Relaxed surfaces of CeCo2Ge2 (I4/mmm)

Miller indices refer to the conventional cell with roughly a = 4.0 Å, c = 10.2 Å. A slab's termination, or an adsorbate's site, needn't be the most stable one. Unless it was free, the lattice is the bulk crystal's, which may come from another functional.

A (001) slab (2 Ce, 4 Co and 4 Ge atoms, net moment 1.1 μB), relaxed in RPBE with the first 6 atoms held:
10
Lattice="4.1342 0 0 0 4.1342 0 0 0 24.2034" pbc="T T F"
Ge 0 0 6.627
Co 2.067 0 7.733
Co 0 2.067 7.733
Ge 2.067 2.067 8.859
Ce 0 0 10.187
Ge 2.067 2.067 11.516
Co 2.067 0 12.738
Co 0 2.067 12.738
Ge 0 0 13.995
Ce 2.067 2.067 14.764

A (001) slab (2 Ce, 4 Co and 4 Ge atoms, net moment 1 μB), relaxed in RPBE with the first 6 atoms held:
10
Lattice="4.1342 0 0 0 4.1342 0 0 0 24.2034" pbc="T T F"
Ce 2.067 2.067 6.969
Ge 0 0 7.761
Co 2.067 0 9.028
Co 0 2.067 9.028
Ge 2.067 2.067 10.187
Ce 0 0 11.516
Ge 2.067 2.067 12.862
Co 2.067 0 13.986
Co 0 2.067 13.986
Ge 0 0 15.091

A (001) slab with C added as an adsorbate (1 C, 4 Ce, 8 Co and 8 Ge atoms, net moment 1.7 μB), relaxed in RPBE with the first 12 atoms held:
21
Lattice="4.1342 4.1342 0 -4.1342 4.1342 0 0 0 24.2034" pbc="T T F"
Ge 0 0 6.627
Ge 0 4.134 6.627
Co 0 2.067 7.733
Co -2.067 4.134 7.733
Co 2.067 4.134 7.733
Co 0 6.201 7.733
Ge -2.067 2.067 8.859
Ge 2.067 2.067 8.859
Ce 0 0 10.187
Ce 0 4.134 10.187
Ge -2.067 2.067 11.516
Ge 2.067 2.067 11.516
Co 0 1.952 12.623
Co -2.129 4.131 12.688
Co 2.129 4.131 12.688
Co 0 6.225 12.706
Ge 0 4.144 13.796
Ge 0 8.224 14.047
Ce -1.929 2.149 14.985
Ce 1.929 2.149 14.985
C 0 3.287 15.592

A (001) slab with CH3 added as an adsorbate (1 C, 4 Ce, 8 Co, 8 Ge and 3 H atoms, net moment 1.7 μB), relaxed in RPBE with the first 12 atoms held:
24
Lattice="4.1342 4.1342 0 -4.1342 4.1342 0 0 0 24.2034" pbc="T T F"
Ce -2.067 2.067 6.969
Ce 2.067 2.067 6.969
Ge 0 0 7.761
Ge 0 4.134 7.761
Co 0 2.067 9.028
Co -2.067 4.134 9.028
Co 2.067 4.134 9.028
Co 0 6.201 9.028
Ge -2.067 2.067 10.187
Ge 2.067 2.067 10.187
Ce 0 0 11.516
Ce 0 4.134 11.516
Ge -2.066 2.066 12.87
Ge 2.067 2.067 12.87
Co 0 2.103 13.992
Co -2.034 4.133 13.989
Co 2.031 4.133 13.992
Co 0 6.168 13.989
Ge 0 0 15.04
Ge -0.003 4.137 15.261
C -0.014 4.15 17.27
H -0.231 3.137 17.633
H 0.971 4.473 17.631
H -0.787 4.846 17.618

A (001) slab with CH3 added as an adsorbate (1 C, 4 Ce, 8 Co, 8 Ge and 3 H atoms, net moment 1.9 μB), relaxed in RPBE with the first 12 atoms held:
24
Lattice="4.1342 4.1342 0 -4.1342 4.1342 0 0 0 24.2034" pbc="T T F"
Ge 0 0 6.627
Ge 0 4.134 6.627
Co 0 2.067 7.733
Co -2.067 4.134 7.733
Co 2.067 4.134 7.733
Co 0 6.201 7.733
Ge -2.067 2.067 8.859
Ge 2.067 2.067 8.859
Ce 0 0 10.187
Ce 0 4.134 10.187
Ge -2.067 2.067 11.516
Ge 2.067 2.067 11.516
Co 2.066 4.134 12.628
Co 0.001 2.063 12.708
Co -0.001 6.196 12.709
Co -2.067 4.134 12.777
Ge 4.025 4.131 13.949
Ge 0.109 4.129 13.951
Ce -2.068 2.243 14.882
Ce -2.066 6.017 14.859
C -2.079 4.004 16.913
H -2.968 3.464 17.306
H -1.181 3.493 17.322
H -2.102 4.969 17.465

A (001) slab with CH3 added as an adsorbate (1 C, 4 Ce, 8 Co, 8 Ge and 3 H atoms, net moment 2 μB), relaxed in RPBE with the first 12 atoms held:
24
Lattice="4.1342 4.1342 0 -4.1342 4.1342 0 0 0 24.2034" pbc="T T F"
Ge 0 0 6.627
Ge 0 4.134 6.627
Co 0 2.067 7.733
Co -2.067 4.134 7.733
Co 2.067 4.134 7.733
Co 0 6.201 7.733
Ge -2.067 2.067 8.859
Ge 2.067 2.067 8.859
Ce 0 0 10.187
Ce 0 4.134 10.187
Ge -2.067 2.067 11.516
Ge 2.067 2.067 11.516
Co 0.005 2.067 12.712
Co -2.067 4.139 12.708
Co 2.067 4.13 12.712
Co -0.004 6.201 12.707
Ge -4.131 4.131 13.956
Ge -0.002 4.137 13.957
Ce 2.064 2.07 14.752
Ce -2.062 2.063 14.929
C -1.967 1.984 17.411
H -0.963 2.229 17.808
H -2.675 2.719 17.844
H 1.89 5.126 17.815
